Relaxed structures from a DFT study of these cases:
- a 2-atom Cu cluster on bare TaC(100)
- a single Cu adatom on bare TaC(100)
- a 3-atom Cu cluster on bare TaC(100)
- a 4-atom Cu cluster on bare TaC(100)
- a 5-atom Cu cluster on bare TaC(100)
- a 6-atom Cu cluster on bare TaC(100)

They can include metastable forms and reference structures, such as a clean host or a free molecule. Learned potentials proposed many of the starting structures, and made any amorphous part.

A slab (C52Cu2Ta52), relaxed in PBEsol with the first 52 atoms held:
106
Lattice="11.3545 0 0 0 11.3545 0 0 0 25.2" pbc="T T F"
C 0 0 2
Ta 2.184 0.437 2
C 4.367 0.873 2
Ta 6.551 1.31 2
C 8.734 1.747 2
Ta 10.918 2.184 2
C 1.747 2.62 2
Ta 3.93 3.057 2
C 6.114 3.494 2
Ta 8.298 3.93 2
C 10.481 4.367 2
Ta 1.31 4.804 2
C 3.494 5.24 2
Ta 5.677 5.677 2
C 7.861 6.114 2
Ta 10.044 6.551 2
C 0.873 6.987 2
Ta 3.057 7.424 2
C 5.24 7.861 2
Ta 7.424 8.298 2
C 9.608 8.734 2
Ta 0.437 9.171 2
C 2.62 9.608 2
Ta 4.804 10.044 2
C 6.987 10.481 2
Ta 9.171 10.918 2
Ta 0 0 4.227
C 2.184 0.437 4.227
Ta 4.367 0.873 4.227
C 6.551 1.31 4.227
Ta 8.734 1.747 4.227
C 10.918 2.184 4.227
Ta 1.747 2.62 4.227
C 3.93 3.057 4.227
Ta 6.114 3.494 4.227
C 8.298 3.93 4.227
Ta 10.481 4.367 4.227
C 1.31 4.804 4.227
Ta 3.494 5.24 4.227
C 5.677 5.677 4.227
Ta 7.861 6.114 4.227
C 10.044 6.551 4.227
Ta 0.873 6.987 4.227
C 3.057 7.424 4.227
Ta 5.24 7.861 4.227
C 7.424 8.298 4.227
Ta 9.608 8.734 4.227
C 0.437 9.171 4.227
Ta 2.62 9.608 4.227
C 4.804 10.044 4.227
Ta 6.987 10.481 4.227
C 9.171 10.918 4.227
Ta 2.197 0.439 6.397
Ta 6.539 1.291 6.442
Ta 10.916 2.184 6.387
Ta 3.935 3.048 6.397
Ta 8.297 3.924 6.392
Ta 1.306 4.807 6.391
Ta 5.677 5.678 6.38
Ta 10.048 6.548 6.391
Ta 3.057 7.431 6.391
Ta 7.419 8.307 6.397
Ta 0.438 9.171 6.387
Ta 4.816 10.065 6.442
Ta 9.157 10.917 6.396
C 0 0 6.454
C 4.362 0.881 6.472
C 8.734 1.745 6.472
C 1.746 2.623 6.455
C 6.115 3.492 6.472
C 10.479 4.367 6.457
C 3.493 5.243 6.457
C 7.862 6.112 6.457
C 0.876 6.989 6.457
C 5.24 7.863 6.472
C 9.608 8.732 6.455
C 2.62 9.61 6.472
C 6.993 10.475 6.471
Ta 0 0 8.516
Ta 8.762 1.755 8.544
Ta 1.727 2.634 8.52
Ta 6.113 3.524 8.542
Ta 10.476 4.373 8.523
Ta 3.49 5.239 8.519
Ta 7.865 6.117 8.519
Ta 0.879 6.982 8.523
Ta 5.241 7.831 8.542
Ta 9.628 8.722 8.519
Ta 2.593 9.6 8.545
Ta 4.299 0.919 8.585
C 6.583 1.355 8.635
C 4.771 10.001 8.635
Ta 7.056 10.436 8.585
C 2.173 0.444 8.699
C 10.924 2.185 8.703
C 3.922 3.068 8.698
C 8.305 3.935 8.702
C 1.311 4.808 8.698
C 5.677 5.678 8.712
C 10.044 6.548 8.698
C 3.05 7.421 8.702
C 7.432 8.287 8.698
C 0.431 9.17 8.703
C 9.182 10.912 8.699
Cu 6.317 0.968 10.468
Cu 5.038 10.387 10.468

A slab (C52Cu3Ta52), relaxed in r2SCAN+rVV10 with the first 52 atoms held:
107
Lattice="11.3545 0 0 0 11.3545 0 0 0 25.2" pbc="T T F"
C 0 0 2
Ta 2.184 0.437 2
C 4.367 0.873 2
Ta 6.551 1.31 2
C 8.734 1.747 2
Ta 10.918 2.184 2
C 1.747 2.62 2
Ta 3.93 3.057 2
C 6.114 3.494 2
Ta 8.298 3.93 2
C 10.481 4.367 2
Ta 1.31 4.804 2
C 3.494 5.24 2
Ta 5.677 5.677 2
C 7.861 6.114 2
Ta 10.044 6.551 2
C 0.873 6.987 2
Ta 3.057 7.424 2
C 5.24 7.861 2
Ta 7.424 8.298 2
C 9.608 8.734 2
Ta 0.437 9.171 2
C 2.62 9.608 2
Ta 4.804 10.044 2
C 6.987 10.481 2
Ta 9.171 10.918 2
Ta 0 0 4.227
C 2.184 0.437 4.227
Ta 4.367 0.873 4.227
C 6.551 1.31 4.227
Ta 8.734 1.747 4.227
C 10.918 2.184 4.227
Ta 1.747 2.62 4.227
C 3.93 3.057 4.227
Ta 6.114 3.494 4.227
C 8.298 3.93 4.227
Ta 10.481 4.367 4.227
C 1.31 4.804 4.227
Ta 3.494 5.24 4.227
C 5.677 5.677 4.227
Ta 7.861 6.114 4.227
C 10.044 6.551 4.227
Ta 0.873 6.987 4.227
C 3.057 7.424 4.227
Ta 5.24 7.861 4.227
C 7.424 8.298 4.227
Ta 9.608 8.734 4.227
C 0.437 9.171 4.227
Ta 2.62 9.608 4.227
C 4.804 10.044 4.227
Ta 6.987 10.481 4.227
C 9.171 10.918 4.227
Ta 2.183 0.456 6.398
Ta 6.542 1.323 6.399
Ta 10.931 2.19 6.4
Ta 8.285 3.929 6.396
Ta 10.046 6.545 6.395
Ta 3.06 7.41 6.401
Ta 7.426 8.287 6.395
Ta 0.433 9.175 6.39
Ta 4.806 10.043 6.381
Ta 9.171 10.915 6.395
C -0.001 0.002 6.473
C 4.366 0.873 6.494
C 8.736 1.745 6.471
C 1.748 2.618 6.497
Ta 3.927 3.076 6.467
C 6.114 3.487 6.498
C 10.482 4.365 6.489
Ta 1.335 4.786 6.458
C 3.494 5.247 6.47
Ta 5.664 5.652 6.459
C 7.861 6.108 6.494
C 0.874 6.988 6.477
C 5.243 7.858 6.476
C 9.606 8.731 6.474
C 2.619 9.61 6.469
C 6.988 10.48 6.471
Ta 8.751 1.737 8.54
Ta 0.851 7.022 8.549
Ta 5.248 7.903 8.547
Ta 9.597 8.735 8.545
Ta 2.615 9.61 8.535
Ta 6.995 10.489 8.539
Ta 11.346 11.338 8.544
Ta 4.374 0.83 8.57
Ta 1.725 2.553 8.624
C 3.939 2.999 8.626
Ta 6.161 3.437 8.622
Ta 10.465 4.361 8.563
Ta 3.474 5.334 8.6
Ta 7.878 6.114 8.57
C 2.179 0.427 8.729
C 6.557 1.296 8.73
C 10.908 2.173 8.718
C 8.306 3.921 8.727
C 1.275 4.85 8.704
C 5.696 5.729 8.703
C 10.042 6.556 8.731
C 3.053 7.446 8.712
C 7.431 8.302 8.724
C 0.435 9.178 8.725
C 4.805 10.041 8.732
C 9.17 10.914 8.719
Cu 3.872 3.353 10.5
Cu 1.777 4.431 10.533
Cu 5.389 5.155 10.531

A slab (C52Cu3Ta52), relaxed in r2SCAN+rVV10 with the first 52 atoms held:
107
Lattice="11.3545 0 0 0 11.3545 0 0 0 25.2" pbc="T T F"
C 0 0 2
Ta 2.184 0.437 2
C 4.367 0.873 2
Ta 6.551 1.31 2
C 8.734 1.747 2
Ta 10.918 2.184 2
C 1.747 2.62 2
Ta 3.93 3.057 2
C 6.114 3.494 2
Ta 8.298 3.93 2
C 10.481 4.367 2
Ta 1.31 4.804 2
C 3.494 5.24 2
Ta 5.677 5.677 2
C 7.861 6.114 2
Ta 10.044 6.551 2
C 0.873 6.987 2
Ta 3.057 7.424 2
C 5.24 7.861 2
Ta 7.424 8.298 2
C 9.608 8.734 2
Ta 0.437 9.171 2
C 2.62 9.608 2
Ta 4.804 10.044 2
C 6.987 10.481 2
Ta 9.171 10.918 2
Ta 0 0 4.227
C 2.184 0.437 4.227
Ta 4.367 0.873 4.227
C 6.551 1.31 4.227
Ta 8.734 1.747 4.227
C 10.918 2.184 4.227
Ta 1.747 2.62 4.227
C 3.93 3.057 4.227
Ta 6.114 3.494 4.227
C 8.298 3.93 4.227
Ta 10.481 4.367 4.227
C 1.31 4.804 4.227
Ta 3.494 5.24 4.227
C 5.677 5.677 4.227
Ta 7.861 6.114 4.227
C 10.044 6.551 4.227
Ta 0.873 6.987 4.227
C 3.057 7.424 4.227
Ta 5.24 7.861 4.227
C 7.424 8.298 4.227
Ta 9.608 8.734 4.227
C 0.437 9.171 4.227
Ta 2.62 9.608 4.227
C 4.804 10.044 4.227
Ta 6.987 10.481 4.227
C 9.171 10.918 4.227
Ta 2.18 0.427 6.402
Ta 6.548 1.318 6.396
Ta 10.918 2.183 6.388
Ta 3.933 3.049 6.396
Ta 8.301 3.94 6.401
Ta 1.303 4.809 6.403
Ta 5.682 5.675 6.394
Ta 3.049 7.426 6.401
Ta 7.432 8.295 6.401
Ta 4.799 10.046 6.395
Ta 9.178 10.912 6.403
C 4.365 0.871 6.474
C 8.734 1.751 6.475
C 1.747 2.616 6.475
C 6.116 3.495 6.474
C 10.481 4.369 6.493
C 3.496 5.235 6.468
C 7.862 6.117 6.494
Ta 10.059 6.573 6.474
C 0.883 6.98 6.476
C 5.24 7.861 6.474
C 9.598 8.742 6.476
Ta 0.423 9.148 6.474
C 2.619 9.604 6.494
C 6.985 10.486 6.468
C 0 11.353 6.493
Ta 4.361 0.879 8.546
Ta 8.727 1.747 8.544
Ta 1.754 2.62 8.544
Ta 6.12 3.487 8.546
Ta 3.522 5.222 8.537
Ta 5.24 7.861 8.543
Ta 6.959 10.5 8.537
Ta 11.349 0.035 8.57
Ta 10.486 4.332 8.57
Ta 7.827 6.109 8.575
Ta 0.962 6.926 8.584
Ta 9.519 8.796 8.584
Ta 2.654 9.613 8.575
C 2.189 0.438 8.727
C 6.55 1.315 8.721
C 10.918 2.183 8.737
C 3.931 3.052 8.721
C 8.292 3.929 8.727
C 1.324 4.791 8.718
C 5.675 5.677 8.729
C 10.021 6.517 8.675
C 3.069 7.412 8.718
C 7.412 8.31 8.718
C 0.46 9.204 8.675
C 4.806 10.045 8.729
C 9.157 10.93 8.718
Cu 10.256 6.876 10.497
Cu 0.226 8.847 10.496
Cu 10.921 7.861 12.461

A slab (C52Cu3Ta52), relaxed in RPBE with the first 52 atoms held:
107
Lattice="11.3545 0 0 0 11.3545 0 0 0 25.2" pbc="T T F"
C 0 0 2
Ta 2.184 0.437 2
C 4.367 0.873 2
Ta 6.551 1.31 2
C 8.734 1.747 2
Ta 10.918 2.184 2
C 1.747 2.62 2
Ta 3.93 3.057 2
C 6.114 3.494 2
Ta 8.298 3.93 2
C 10.481 4.367 2
Ta 1.31 4.804 2
C 3.494 5.24 2
Ta 5.677 5.677 2
C 7.861 6.114 2
Ta 10.044 6.551 2
C 0.873 6.987 2
Ta 3.057 7.424 2
C 5.24 7.861 2
Ta 7.424 8.298 2
C 9.608 8.734 2
Ta 0.437 9.171 2
C 2.62 9.608 2
Ta 4.804 10.044 2
C 6.987 10.481 2
Ta 9.171 10.918 2
Ta 0 0 4.227
C 2.184 0.437 4.227
Ta 4.367 0.873 4.227
C 6.551 1.31 4.227
Ta 8.734 1.747 4.227
C 10.918 2.184 4.227
Ta 1.747 2.62 4.227
C 3.93 3.057 4.227
Ta 6.114 3.494 4.227
C 8.298 3.93 4.227
Ta 10.481 4.367 4.227
C 1.31 4.804 4.227
Ta 3.494 5.24 4.227
C 5.677 5.677 4.227
Ta 7.861 6.114 4.227
C 10.044 6.551 4.227
Ta 0.873 6.987 4.227
C 3.057 7.424 4.227
Ta 5.24 7.861 4.227
C 7.424 8.298 4.227
Ta 9.608 8.734 4.227
C 0.437 9.171 4.227
Ta 2.62 9.608 4.227
C 4.804 10.044 4.227
Ta 6.987 10.481 4.227
C 9.171 10.918 4.227
Ta 2.183 0.454 6.435
Ta 6.543 1.321 6.436
Ta 10.928 2.188 6.434
Ta 8.287 3.929 6.43
Ta 10.046 6.546 6.429
Ta 3.06 7.41 6.436
Ta 7.426 8.289 6.429
Ta 0.434 9.174 6.424
Ta 4.805 10.044 6.415
Ta 9.171 10.915 6.429
C -0.001 0.002 6.5
C 4.366 0.873 6.522
C 8.736 1.746 6.498
C 1.748 2.619 6.524
Ta 3.928 3.073 6.495
C 6.114 3.489 6.525
C 10.482 4.365 6.516
Ta 1.331 4.789 6.488
C 3.494 5.245 6.499
Ta 5.666 5.657 6.489
C 7.861 6.109 6.52
C 0.874 6.987 6.504
C 5.243 7.858 6.503
C 9.606 8.731 6.5
C 2.62 9.609 6.496
C 6.988 10.48 6.498
Ta 4.373 0.834 8.628
Ta 8.746 1.737 8.596
Ta 10.466 4.362 8.619
Ta 7.878 6.115 8.626
Ta 0.857 7.018 8.604
Ta 5.246 7.895 8.602
Ta 9.6 8.735 8.601
Ta 2.616 9.611 8.59
Ta 6.994 10.487 8.595
Ta 11.347 11.341 8.6
Ta 1.724 2.566 8.678
C 3.937 3.013 8.696
Ta 6.157 3.449 8.676
Ta 3.479 5.313 8.657
C 2.179 0.426 8.799
C 6.557 1.296 8.8
C 10.907 2.174 8.788
C 8.306 3.923 8.796
C 1.281 4.842 8.787
C 5.693 5.719 8.786
C 10.044 6.556 8.801
C 3.054 7.444 8.779
C 7.431 8.301 8.794
C 0.436 9.177 8.795
C 4.805 10.04 8.801
C 9.17 10.914 8.789
Cu 3.883 3.295 10.632
Cu 1.748 4.427 10.684
Cu 5.415 5.165 10.683

A slab (C52Cu3Ta52), relaxed in PBEsol with the first 52 atoms held:
107
Lattice="11.3545 0 0 0 11.3545 0 0 0 25.2" pbc="T T F"
C 0 0 2
Ta 2.184 0.437 2
C 4.367 0.873 2
Ta 6.551 1.31 2
C 8.734 1.747 2
Ta 10.918 2.184 2
C 1.747 2.62 2
Ta 3.93 3.057 2
C 6.114 3.494 2
Ta 8.298 3.93 2
C 10.481 4.367 2
Ta 1.31 4.804 2
C 3.494 5.24 2
Ta 5.677 5.677 2
C 7.861 6.114 2
Ta 10.044 6.551 2
C 0.873 6.987 2
Ta 3.057 7.424 2
C 5.24 7.861 2
Ta 7.424 8.298 2
C 9.608 8.734 2
Ta 0.437 9.171 2
C 2.62 9.608 2
Ta 4.804 10.044 2
C 6.987 10.481 2
Ta 9.171 10.918 2
Ta 0 0 4.227
C 2.184 0.437 4.227
Ta 4.367 0.873 4.227
C 6.551 1.31 4.227
Ta 8.734 1.747 4.227
C 10.918 2.184 4.227
Ta 1.747 2.62 4.227
C 3.93 3.057 4.227
Ta 6.114 3.494 4.227
C 8.298 3.93 4.227
Ta 10.481 4.367 4.227
C 1.31 4.804 4.227
Ta 3.494 5.24 4.227
C 5.677 5.677 4.227
Ta 7.861 6.114 4.227
C 10.044 6.551 4.227
Ta 0.873 6.987 4.227
C 3.057 7.424 4.227
Ta 5.24 7.861 4.227
C 7.424 8.298 4.227
Ta 9.608 8.734 4.227
C 0.437 9.171 4.227
Ta 2.62 9.608 4.227
C 4.804 10.044 4.227
Ta 6.987 10.481 4.227
C 9.171 10.918 4.227
Ta 2.182 0.454 6.39
Ta 6.543 1.321 6.391
Ta 10.93 2.189 6.392
Ta 8.286 3.929 6.388
Ta 1.333 4.788 6.444
Ta 5.665 5.655 6.444
Ta 10.045 6.546 6.387
Ta 3.06 7.412 6.392
Ta 7.426 8.289 6.387
Ta 0.433 9.175 6.382
Ta 4.806 10.043 6.375
Ta 9.171 10.914 6.387
C 11.353 0.002 6.457
C 4.366 0.874 6.476
C 8.736 1.745 6.455
C 1.747 2.618 6.476
Ta 3.926 3.076 6.45
C 6.114 3.487 6.477
C 10.482 4.365 6.472
C 3.493 5.248 6.453
C 7.861 6.108 6.476
C 0.874 6.988 6.461
C 5.243 7.858 6.46
C 9.606 8.731 6.457
C 2.619 9.61 6.453
C 6.988 10.48 6.455
Ta 4.374 0.833 8.547
Ta 8.749 1.737 8.519
Ta 10.465 4.361 8.541
Ta 7.878 6.115 8.547
Ta 0.853 7.022 8.527
Ta 5.247 7.901 8.525
Ta 9.598 8.736 8.522
Ta 2.616 9.611 8.513
Ta 6.995 10.489 8.517
Ta 11.346 11.34 8.522
Ta 1.725 2.556 8.59
C 3.938 3.002 8.606
Ta 6.16 3.439 8.589
Ta 3.475 5.331 8.572
C 2.178 0.427 8.706
C 6.556 1.296 8.707
C 10.907 2.174 8.696
C 8.305 3.922 8.703
C 1.275 4.849 8.681
C 5.697 5.728 8.68
C 10.043 6.557 8.706
C 3.054 7.447 8.69
C 7.431 8.302 8.7
C 0.435 9.179 8.701
C 4.805 10.042 8.706
C 9.17 10.915 8.695
Cu 3.873 3.351 10.467
Cu 1.778 4.437 10.495
Cu 5.386 5.161 10.494

A slab (C52Cu3Ta52), relaxed in RPBE with the first 52 atoms held:
107
Lattice="11.3545 0 0 0 11.3545 0 0 0 25.2" pbc="T T F"
C 0 0 2
Ta 2.184 0.437 2
C 4.367 0.873 2
Ta 6.551 1.31 2
C 8.734 1.747 2
Ta 10.918 2.184 2
C 1.747 2.62 2
Ta 3.93 3.057 2
C 6.114 3.494 2
Ta 8.298 3.93 2
C 10.481 4.367 2
Ta 1.31 4.804 2
C 3.494 5.24 2
Ta 5.677 5.677 2
C 7.861 6.114 2
Ta 10.044 6.551 2
C 0.873 6.987 2
Ta 3.057 7.424 2
C 5.24 7.861 2
Ta 7.424 8.298 2
C 9.608 8.734 2
Ta 0.437 9.171 2
C 2.62 9.608 2
Ta 4.804 10.044 2
C 6.987 10.481 2
Ta 9.171 10.918 2
Ta 0 0 4.227
C 2.184 0.437 4.227
Ta 4.367 0.873 4.227
C 6.551 1.31 4.227
Ta 8.734 1.747 4.227
C 10.918 2.184 4.227
Ta 1.747 2.62 4.227
C 3.93 3.057 4.227
Ta 6.114 3.494 4.227
C 8.298 3.93 4.227
Ta 10.481 4.367 4.227
C 1.31 4.804 4.227
Ta 3.494 5.24 4.227
C 5.677 5.677 4.227
Ta 7.861 6.114 4.227
C 10.044 6.551 4.227
Ta 0.873 6.987 4.227
C 3.057 7.424 4.227
Ta 5.24 7.861 4.227
C 7.424 8.298 4.227
Ta 9.608 8.734 4.227
C 0.437 9.171 4.227
Ta 2.62 9.608 4.227
C 4.804 10.044 4.227
Ta 6.987 10.481 4.227
C 9.171 10.918 4.227
Ta 2.181 0.428 6.436
Ta 6.548 1.316 6.431
Ta 10.918 2.183 6.424
Ta 3.933 3.051 6.431
Ta 8.3 3.939 6.436
Ta 1.304 4.807 6.437
Ta 5.681 5.676 6.429
Ta 3.05 7.426 6.434
Ta 7.431 8.295 6.434
Ta 4.8 10.046 6.429
Ta 9.177 10.914 6.437
C 0 -0.001 6.519
C 4.365 0.872 6.501
C 8.733 1.751 6.502
C 1.748 2.616 6.502
C 6.116 3.495 6.501
C 10.481 4.368 6.519
C 3.495 5.237 6.494
C 7.861 6.116 6.52
Ta 10.054 6.566 6.499
C 0.881 6.982 6.505
C 5.24 7.861 6.501
C 9.6 8.74 6.506
Ta 0.427 9.155 6.499
C 2.62 9.605 6.52
C 6.986 10.485 6.494
Ta 11.349 0.032 8.626
Ta 4.363 0.878 8.602
Ta 8.727 1.748 8.6
Ta 1.754 2.619 8.6
Ta 6.118 3.489 8.602
Ta 10.487 4.335 8.626
Ta 3.516 5.225 8.593
Ta 7.828 6.111 8.63
Ta 0.948 6.936 8.633
Ta 5.24 7.861 8.598
Ta 9.534 8.786 8.634
Ta 2.652 9.611 8.63
Ta 6.965 10.497 8.593
C 2.189 0.438 8.796
C 6.55 1.315 8.792
C 10.918 2.183 8.809
C 3.931 3.052 8.792
C 8.292 3.929 8.796
C 1.322 4.791 8.786
C 5.674 5.677 8.8
C 10.027 6.526 8.762
C 3.069 7.413 8.786
C 7.412 8.309 8.786
C 0.454 9.195 8.763
C 4.807 10.044 8.8
C 9.159 10.93 8.786
Cu 10.233 6.844 10.643
Cu 0.245 8.874 10.644
Cu 10.934 7.846 12.676

A slab (C52Cu3Ta52), relaxed in PBEsol with the first 52 atoms held:
107
Lattice="11.3545 0 0 0 11.3545 0 0 0 25.2" pbc="T T F"
C 0 0 2
Ta 2.184 0.437 2
C 4.367 0.873 2
Ta 6.551 1.31 2
C 8.734 1.747 2
Ta 10.918 2.184 2
C 1.747 2.62 2
Ta 3.93 3.057 2
C 6.114 3.494 2
Ta 8.298 3.93 2
C 10.481 4.367 2
Ta 1.31 4.804 2
C 3.494 5.24 2
Ta 5.677 5.677 2
C 7.861 6.114 2
Ta 10.044 6.551 2
C 0.873 6.987 2
Ta 3.057 7.424 2
C 5.24 7.861 2
Ta 7.424 8.298 2
C 9.608 8.734 2
Ta 0.437 9.171 2
C 2.62 9.608 2
Ta 4.804 10.044 2
C 6.987 10.481 2
Ta 9.171 10.918 2
Ta 0 0 4.227
C 2.184 0.437 4.227
Ta 4.367 0.873 4.227
C 6.551 1.31 4.227
Ta 8.734 1.747 4.227
C 10.918 2.184 4.227
Ta 1.747 2.62 4.227
C 3.93 3.057 4.227
Ta 6.114 3.494 4.227
C 8.298 3.93 4.227
Ta 10.481 4.367 4.227
C 1.31 4.804 4.227
Ta 3.494 5.24 4.227
C 5.677 5.677 4.227
Ta 7.861 6.114 4.227
C 10.044 6.551 4.227
Ta 0.873 6.987 4.227
C 3.057 7.424 4.227
Ta 5.24 7.861 4.227
C 7.424 8.298 4.227
Ta 9.608 8.734 4.227
C 0.437 9.171 4.227
Ta 2.62 9.608 4.227
C 4.804 10.044 4.227
Ta 6.987 10.481 4.227
C 9.171 10.918 4.227
Ta 2.179 0.427 6.395
Ta 6.547 1.317 6.389
Ta 10.918 2.184 6.384
Ta 3.934 3.051 6.389
Ta 8.302 3.941 6.395
Ta 1.304 4.806 6.394
Ta 5.68 5.675 6.388
Ta 10.052 6.57 6.447
Ta 3.049 7.425 6.393
Ta 7.432 8.297 6.393
Ta 0.429 9.152 6.447
Ta 4.801 10.047 6.388
Ta 9.177 10.916 6.394
C -0.001 -0.001 6.473
C 4.364 0.872 6.458
C 8.733 1.753 6.458
C 1.748 2.615 6.458
C 6.117 3.495 6.457
C 10.482 4.369 6.473
C 3.494 5.236 6.453
C 7.858 6.118 6.474
C 0.881 6.978 6.461
C 5.24 7.861 6.457
C 9.6 8.743 6.461
C 2.623 9.604 6.475
C 6.987 10.486 6.453
Ta 11.348 0.034 8.545
Ta 4.362 0.879 8.524
Ta 8.728 1.749 8.521
Ta 1.753 2.619 8.521
Ta 6.119 3.489 8.524
Ta 10.487 4.334 8.545
Ta 3.518 5.223 8.516
Ta 7.828 6.11 8.549
Ta 5.24 7.861 8.519
Ta 2.653 9.612 8.549
Ta 6.963 10.498 8.516
C 10.022 6.52 8.648
Ta 0.957 6.929 8.557
Ta 9.524 8.793 8.557
C 0.459 9.202 8.648
C 2.189 0.438 8.703
C 6.55 1.315 8.698
C 10.918 2.184 8.713
C 3.931 3.052 8.698
C 8.292 3.93 8.703
C 1.323 4.791 8.694
C 5.674 5.677 8.705
C 3.069 7.412 8.694
C 7.412 8.31 8.694
C 4.807 10.045 8.705
C 9.158 10.931 8.694
Cu 10.254 6.873 10.465
Cu 0.229 8.851 10.465
Cu 10.921 7.861 12.43

A slab (C52Cu4Ta52), relaxed in r2SCAN+rVV10 with the first 52 atoms held:
108
Lattice="11.3545 0 0 0 11.3545 0 0 0 25.2" pbc="T T F"
C 0 0 2
Ta 2.184 0.437 2
C 4.367 0.873 2
Ta 6.551 1.31 2
C 8.734 1.747 2
Ta 10.918 2.184 2
C 1.747 2.62 2
Ta 3.93 3.057 2
C 6.114 3.494 2
Ta 8.298 3.93 2
C 10.481 4.367 2
Ta 1.31 4.804 2
C 3.494 5.24 2
Ta 5.677 5.677 2
C 7.861 6.114 2
Ta 10.044 6.551 2
C 0.873 6.987 2
Ta 3.057 7.424 2
C 5.24 7.861 2
Ta 7.424 8.298 2
C 9.608 8.734 2
Ta 0.437 9.171 2
C 2.62 9.608 2
Ta 4.804 10.044 2
C 6.987 10.481 2
Ta 9.171 10.918 2
Ta 0 0 4.227
C 2.184 0.437 4.227
Ta 4.367 0.873 4.227
C 6.551 1.31 4.227
Ta 8.734 1.747 4.227
C 10.918 2.184 4.227
Ta 1.747 2.62 4.227
C 3.93 3.057 4.227
Ta 6.114 3.494 4.227
C 8.298 3.93 4.227
Ta 10.481 4.367 4.227
C 1.31 4.804 4.227
Ta 3.494 5.24 4.227
C 5.677 5.677 4.227
Ta 7.861 6.114 4.227
C 10.044 6.551 4.227
Ta 0.873 6.987 4.227
C 3.057 7.424 4.227
Ta 5.24 7.861 4.227
C 7.424 8.298 4.227
Ta 9.608 8.734 4.227
C 0.437 9.171 4.227
Ta 2.62 9.608 4.227
C 4.804 10.044 4.227
Ta 6.987 10.481 4.227
C 9.171 10.918 4.227
Ta 2.185 0.423 6.39
Ta 6.551 1.31 6.399
Ta 10.916 2.196 6.39
Ta 3.924 3.066 6.395
Ta 8.307 3.937 6.395
Ta 1.308 4.812 6.444
Ta 5.664 5.675 6.39
Ta 10.053 6.553 6.444
C 0.873 6.987 6.422
Ta 3.048 7.422 6.444
Ta 7.437 8.299 6.39
Ta 0.439 9.162 6.444
Ta 4.794 10.038 6.395
Ta 9.177 10.908 6.395
C 0.001 0.002 6.497
C 4.367 0.872 6.476
C 8.734 1.747 6.476
C 1.746 2.617 6.497
C 6.113 3.494 6.475
C 10.479 4.367 6.497
C 3.494 5.237 6.497
C 7.858 6.115 6.498
C 5.243 7.859 6.497
C 9.607 8.737 6.497
C 2.623 9.607 6.497
C 6.988 10.48 6.476
Ta 4.373 0.881 8.545
Ta 8.728 1.738 8.545
Ta 6.122 3.487 8.545
Ta 0.873 6.987 8.531
Ta 6.979 10.487 8.545
Ta 11.348 0.024 8.571
Ta 1.753 2.596 8.571
Ta 10.459 4.338 8.606
Ta 3.523 5.218 8.606
Ta 7.837 6.107 8.571
Ta 5.264 7.867 8.571
Ta 9.578 8.756 8.606
Ta 2.642 9.637 8.606
C 2.188 0.439 8.732
C 6.551 1.31 8.717
C 10.913 2.181 8.732
C 3.936 3.045 8.728
C 8.286 3.925 8.728
C 1.315 4.762 8.664
C 5.68 5.673 8.732
C 10.002 6.545 8.664
C 3.099 7.429 8.664
C 7.421 8.302 8.732
C 0.431 9.212 8.663
C 4.815 10.049 8.728
C 9.165 10.929 8.728
Cu 1.211 5.282 10.527
Cu 10.522 6.649 10.527
Cu 2.577 7.327 10.527
Cu 0.533 8.693 10.526

A slab (C52Cu4Ta52), relaxed in r2SCAN+rVV10 with the first 52 atoms held:
108
Lattice="11.3545 0 0 0 11.3545 0 0 0 25.2" pbc="T T F"
C 0 0 2
Ta 2.184 0.437 2
C 4.367 0.873 2
Ta 6.551 1.31 2
C 8.734 1.747 2
Ta 10.918 2.184 2
C 1.747 2.62 2
Ta 3.93 3.057 2
C 6.114 3.494 2
Ta 8.298 3.93 2
C 10.481 4.367 2
Ta 1.31 4.804 2
C 3.494 5.24 2
Ta 5.677 5.677 2
C 7.861 6.114 2
Ta 10.044 6.551 2
C 0.873 6.987 2
Ta 3.057 7.424 2
C 5.24 7.861 2
Ta 7.424 8.298 2
C 9.608 8.734 2
Ta 0.437 9.171 2
C 2.62 9.608 2
Ta 4.804 10.044 2
C 6.987 10.481 2
Ta 9.171 10.918 2
Ta 0 0 4.227
C 2.184 0.437 4.227
Ta 4.367 0.873 4.227
C 6.551 1.31 4.227
Ta 8.734 1.747 4.227
C 10.918 2.184 4.227
Ta 1.747 2.62 4.227
C 3.93 3.057 4.227
Ta 6.114 3.494 4.227
C 8.298 3.93 4.227
Ta 10.481 4.367 4.227
C 1.31 4.804 4.227
Ta 3.494 5.24 4.227
C 5.677 5.677 4.227
Ta 7.861 6.114 4.227
C 10.044 6.551 4.227
Ta 0.873 6.987 4.227
C 3.057 7.424 4.227
Ta 5.24 7.861 4.227
C 7.424 8.298 4.227
Ta 9.608 8.734 4.227
C 0.437 9.171 4.227
Ta 2.62 9.608 4.227
C 4.804 10.044 4.227
Ta 6.987 10.481 4.227
C 9.171 10.918 4.227
Ta 2.184 0.43 6.395
Ta 6.551 1.322 6.395
Ta 10.917 2.19 6.397
Ta 3.925 3.062 6.397
Ta 5.692 5.676 6.39
Ta 3.044 7.421 6.398
Ta 7.447 8.286 6.405
Ta 4.808 10.047 6.392
Ta 9.175 10.911 6.389
C 4.368 0.877 6.475
C 8.735 1.752 6.48
C 1.745 2.619 6.483
C 6.117 3.499 6.489
Ta 8.315 3.96 6.456
C 10.483 4.365 6.462
Ta 1.284 4.82 6.456
C 3.495 5.242 6.479
C 7.861 6.12 6.498
Ta 10.047 6.551 6.465
C 0.875 6.984 6.462
C 5.243 7.862 6.469
C 9.609 8.737 6.497
Ta 0.425 9.141 6.455
C 2.622 9.604 6.482
C 6.99 10.484 6.472
C 0.002 11.347 6.486
Ta 4.373 0.876 8.545
Ta 8.73 1.719 8.549
Ta 3.517 5.24 8.55
Ta 5.234 7.87 8.536
Ta 6.974 10.484 8.54
Ta 0.002 0.011 8.556
Ta 1.764 2.603 8.555
Ta 6.106 3.49 8.562
Ta 10.502 4.297 8.592
Ta 7.81 6.153 8.624
C 10.035 6.559 8.577
Ta 0.943 6.993 8.594
Ta 9.556 8.77 8.623
Ta 2.646 9.621 8.555
C 2.191 0.439 8.725
C 6.547 1.309 8.718
C 10.923 2.162 8.707
C 3.936 3.052 8.725
C 5.668 5.684 8.72
C 3.081 7.428 8.701
C 7.413 8.31 8.727
C 0.469 9.2 8.747
C 4.808 10.05 8.722
C 9.163 10.925 8.72
C 8.279 3.896 8.752
C 1.34 4.782 8.804
Cu 9.951 6.624 10.504
Cu 8.8 4.544 10.568
Cu 0.546 5.303 10.605
Cu 0.069 8.489 10.565
